Relaxed structures: Pm-3m YMg(100) on P63/mmc InGaO3(0001)

8 cells of YMg(100) on 12 of InGaO3(0001), with [01-2] along [41-50]; the film is strained by +4.3% and −5.0% in the plane and +0.5% along its normal. The learned potential PET-MAD placed the film on the substrate, for up to three pairs of terminations. DFT then relaxed up to 6 Å on each side of the interface, with the rest of the substrate held and the rest of the film rigid, and the same atoms of each slab alone.

The interface (36 Ga, 36 In, 32 Mg, 108 O and 32 Y atoms), relaxed in r2SCAN+rVV10:
244
Lattice="-8.3038 2.8765 0 -6.643 -11.5061 0 0 0 48" pbc="T T F"
O -12.022 -8.862 7.342
O -5.379 -8.862 7.342
O -7.039 -5.986 7.342
O -8.7 -3.109 7.342
O -2.057 -3.109 7.342
O -3.718 -0.233 7.342
Ga -12.913 -7.459 8.043
Ga -6.27 -7.459 8.043
Ga -7.931 -4.582 8.043
Ga -9.592 -1.706 8.043
Ga -2.949 -1.706 8.043
Ga -4.609 1.171 8.043
O -13.243 -7.645 9.824
O -6.6 -7.645 9.824
O -8.26 -4.769 9.824
O -9.921 -1.892 9.824
O -3.278 -1.892 9.824
O -4.939 0.985 9.824
O -8.346 -10.571 9.906
O -10.007 -7.694 9.906
O -11.667 -4.818 9.906
O -5.024 -4.818 9.906
O -6.685 -1.941 9.906
O -8.346 0.936 9.906
In -8.346 -8.653 10.862
In -10.007 -5.777 10.862
In -3.364 -5.777 10.862
In -5.025 -2.9 10.862
In -6.685 -0.024 10.862
In -0.043 -0.024 10.862
In -11.595 -8.611 11.018
In -13.256 -5.734 11.018
In -6.613 -5.734 11.018
In -8.274 -2.858 11.018
In -9.934 0.019 11.018
In -3.291 0.019 11.018
O -6.633 -9.581 11.949
O -8.294 -6.705 11.949
O -9.954 -3.828 11.949
O -3.312 -3.828 11.949
O -4.972 -0.952 11.949
O -6.633 1.925 11.949
O -9.976 -9.593 12.026
O -11.636 -6.716 12.026
O -4.993 -6.716 12.026
O -6.654 -3.84 12.026
O -8.315 -0.963 12.026
O -1.672 -0.963 12.026
Ga -9.964 -9.588 13.943
Ga -6.643 -9.588 13.943
O -11.625 -8.629 13.943
O -8.304 -8.629 13.943
O -4.982 -8.63 13.943
Ga -11.625 -6.712 13.943
Ga -8.304 -6.712 13.943
Ga -4.982 -6.712 13.943
O -9.964 -5.753 13.943
O -6.643 -5.753 13.943
O -3.321 -5.753 13.943
Ga -9.964 -3.835 13.943
Ga -6.643 -3.835 13.943
Ga -3.321 -3.835 13.943
O -8.304 -2.876 13.943
O -4.982 -2.876 13.943
O -1.661 -2.877 13.943
Ga -8.304 -0.959 13.943
Ga -4.982 -0.959 13.943
Ga -1.661 -0.959 13.943
O -6.643 0 13.943
O -3.321 0 13.943
O 0 0 13.943
Ga -6.643 1.918 13.943
O -9.964 -9.588 15.898
O -6.643 -9.588 15.898
O -11.625 -6.712 15.898
O -8.304 -6.712 15.898
O -4.982 -6.712 15.898
O -9.964 -3.835 15.898
O -6.643 -3.835 15.898
O -3.321 -3.835 15.898
O -8.304 -0.959 15.898
O -4.982 -0.959 15.898
O -1.661 -0.959 15.898
O -6.643 1.918 15.898
In -11.625 -8.629 16.95
In -8.304 -8.629 16.95
In -4.982 -8.63 16.95
In -9.964 -5.753 16.95
In -6.643 -5.753 16.95
In -3.321 -5.753 16.95
In -8.304 -2.876 16.95
In -4.982 -2.876 16.95
In -1.661 -2.877 16.95
In -6.643 0 16.95
In -3.321 0 16.95
In 0 0 16.95
O -8.304 -10.547 18.001
O -13.286 -7.671 18.001
O -9.964 -7.671 18.001
O -6.643 -7.671 18.001
O -11.625 -4.794 18.001
O -8.304 -4.794 18.001
O -4.982 -4.794 18.001
O -9.964 -1.918 18.001
O -6.643 -1.918 18.001
O -3.321 -1.918 18.001
O -8.304 0.959 18.001
O -4.982 0.959 18.001
Ga -8.304 -10.547 19.956
O -11.625 -8.629 19.956
O -8.304 -8.629 19.956
O -4.982 -8.63 19.956
Ga -13.286 -7.671 19.956
Ga -9.964 -7.671 19.956
Ga -6.643 -7.671 19.956
O -9.964 -5.753 19.956
O -6.643 -5.753 19.956
O -3.321 -5.753 19.956
Ga -11.625 -4.794 19.956
Ga -8.304 -4.794 19.956
Ga -4.982 -4.794 19.956
O -8.304 -2.876 19.956
O -4.982 -2.876 19.956
O -1.661 -2.877 19.956
Ga -9.964 -1.918 19.956
Ga -6.643 -1.918 19.956
Ga -3.321 -1.918 19.956
O -6.643 0 19.956
O -3.321 0 19.956
O 0 0 19.956
Ga -8.304 0.959 19.956
Ga -4.982 0.959 19.956
O -8.371 -10.547 21.935
O -9.991 -7.68 21.906
O -13.261 -7.625 21.938
O -8.285 -4.796 21.889
O -9.984 -1.905 21.908
O -6.586 -1.948 21.889
O -8.328 0.972 21.869
O -6.621 -7.67 21.958
O -11.661 -4.767 21.98
O -4.953 -4.793 21.956
O -3.318 -1.866 22.006
O -4.899 0.944 21.956
In -6.627 -11.474 22.823
In -9.963 -5.707 22.848
In -8.298 -2.812 22.808
In -6.621 -0.009 22.785
In -8.315 -8.606 22.897
In -6.658 -5.755 22.94
In -1.653 -2.847 22.931
In -11.661 -8.67 22.951
In -4.949 -2.929 23.009
In -4.996 -8.631 23.13
In -11.575 -2.881 23.058
In -3.287 0.015 23.159
O -6.735 -3.834 24.024
O -8.243 -0.846 24.002
O -6.718 1.817 24.016
O -6.735 -9.63 24.062
O -11.572 -6.759 24.058
O -8.46 -6.742 24.127
O -5.002 -6.63 24.089
O -3.175 -3.865 24.12
O -9.761 -3.837 24.124
O -5.096 -1.007 24.077
O -1.447 -0.838 24.205
O -9.938 -9.454 24.26
Y -10.157 -7.377 25.582
Y -7.994 0.867 25.608
Y -8.037 -3.896 25.782
Y -7.754 -10.387 25.92
Ga -5.184 -1.28 25.944
Ga -10.514 -1.235 25.943
Ga -5.443 -6.281 25.959
O -3.751 -5.303 26.505
O -9.277 -5.575 26.706
O -6.51 -2.54 26.748
Ga -2.918 -1.51 26.812
O -6.205 0.158 26.784
O -8.108 2.595 26.792
Ga -5.278 -8.657 26.875
O -9.08 -8.875 27.039
Y -11.134 -4.262 27.342
Y -7.683 -7.072 27.548
Y -4.386 1.243 27.504
Y -4.822 -3.721 27.571
Ga -11.891 -7.213 28.157
Mg -6.908 -1.188 28.319
Mg -14.113 -8.899 28.636
Mg -9.983 -1.799 29.251
Mg -2.094 -1.178 29.288
Mg -8.875 -9.261 29.443
Mg -5.567 -8.759 29.576
Mg -9.576 -5.769 29.685
Mg -5.769 -5.634 29.718
Y -11.595 -7.835 31.007
Y -7.796 -3.491 31.076
Y -3.988 -3.293 31.222
Y -8.201 0.045 31.238
Y -4.411 0.249 31.183
Y -11.665 -3.995 31.275
Y -7.094 -10.889 31.502
Y -7.54 -7.263 31.532
Mg -9.238 -9.23 33.176
Mg -5.293 -8.87 33.176
Mg -9.653 -5.634 33.176
Mg -5.708 -5.275 33.176
Mg -10.068 -2.039 33.176
Mg -6.124 -1.679 33.176
Mg -2.179 -1.319 33.176
Mg -6.539 1.917 33.176
Y -7.058 -10.848 35.086
Y -11.417 -7.612 35.086
Y -7.473 -7.252 35.086
Y -11.832 -4.016 35.086
Y -7.888 -3.657 35.086
Y -3.944 -3.297 35.086
Y -8.303 -0.061 35.086
Y -4.359 0.298 35.086
Mg -9.236 -9.231 36.966
Mg -5.292 -8.871 36.966
Mg -9.652 -5.635 36.966
Mg -5.707 -5.276 36.966
Mg -10.067 -2.039 36.966
Mg -6.122 -1.68 36.966
Mg -2.178 -1.32 36.966
Mg -6.538 1.916 36.966
Y -7.06 -10.848 38.882
Y -11.419 -7.612 38.882
Y -7.475 -7.252 38.882
Y -11.834 -4.016 38.882
Y -7.89 -3.657 38.882
Y -3.946 -3.297 38.882
Y -8.305 -0.061 38.882
Y -4.361 0.298 38.882
Mg -9.238 -9.23 40.831
Mg -5.293 -8.87 40.831
Mg -9.653 -5.634 40.831
Mg -5.709 -5.274 40.831
Mg -10.068 -2.038 40.831
Mg -6.124 -1.679 40.831
Mg -2.179 -1.319 40.831
Mg -6.539 1.917 40.831

The strained slab of Pm-3m YMg(100) alone (32 Mg and 32 Y atoms), relaxed in r2SCAN+rVV10:
64
Lattice="-8.3038 2.8765 0 -6.643 -11.5061 0 0 0 26.88" pbc="T T F"
Y -6.914 -10.625 6.836
Y -11.273 -7.389 6.836
Y -7.329 -7.03 6.837
Y -11.69 -3.794 6.837
Y -7.745 -3.434 6.835
Y -3.798 -3.075 6.836
Y -8.16 0.162 6.837
Y -4.216 0.521 6.836
Mg -9.094 -9.008 8.643
Mg -5.149 -8.649 8.643
Mg -9.509 -5.411 8.644
Mg -5.564 -5.051 8.643
Mg -9.923 -1.817 8.644
Mg -5.979 -1.459 8.642
Mg -2.035 -1.097 8.643
Mg -6.395 2.14 8.642
Y -6.914 -10.626 10.523
Y -11.273 -7.39 10.523
Y -7.328 -7.03 10.523
Y -11.689 -3.794 10.523
Y -7.743 -3.435 10.524
Y -3.799 -3.075 10.523
Y -8.158 0.161 10.523
Y -4.216 0.52 10.523
Mg -9.092 -9.008 12.433
Mg -5.148 -8.649 12.433
Mg -9.508 -5.413 12.433
Mg -5.563 -5.053 12.433
Mg -9.923 -1.817 12.433
Mg -5.978 -1.457 12.433
Mg -2.034 -1.098 12.433
Mg -6.394 2.138 12.433
Y -6.913 -10.626 14.343
Y -11.272 -7.39 14.343
Y -7.328 -7.031 14.343
Y -11.687 -3.795 14.343
Y -7.743 -3.435 14.343
Y -3.799 -3.075 14.343
Y -8.158 0.161 14.343
Y -4.214 0.52 14.343
Mg -9.091 -9.009 16.223
Mg -5.147 -8.649 16.223
Mg -9.506 -5.413 16.223
Mg -5.562 -5.054 16.223
Mg -9.921 -1.818 16.223
Mg -5.977 -1.458 16.223
Mg -2.033 -1.099 16.223
Mg -6.392 2.137 16.223
Y -6.915 -10.626 18.139
Y -11.274 -7.39 18.139
Y -7.33 -7.031 18.139
Y -11.689 -3.795 18.139
Y -7.745 -3.435 18.139
Y -3.8 -3.075 18.139
Y -8.16 0.161 18.139
Y -4.216 0.52 18.139
Mg -9.092 -9.008 20.088
Mg -5.148 -8.648 20.088
Mg -9.508 -5.412 20.088
Mg -5.563 -5.053 20.088
Mg -9.923 -1.817 20.088
Mg -5.979 -1.457 20.088
Mg -2.034 -1.097 20.088
Mg -6.394 2.139 20.088
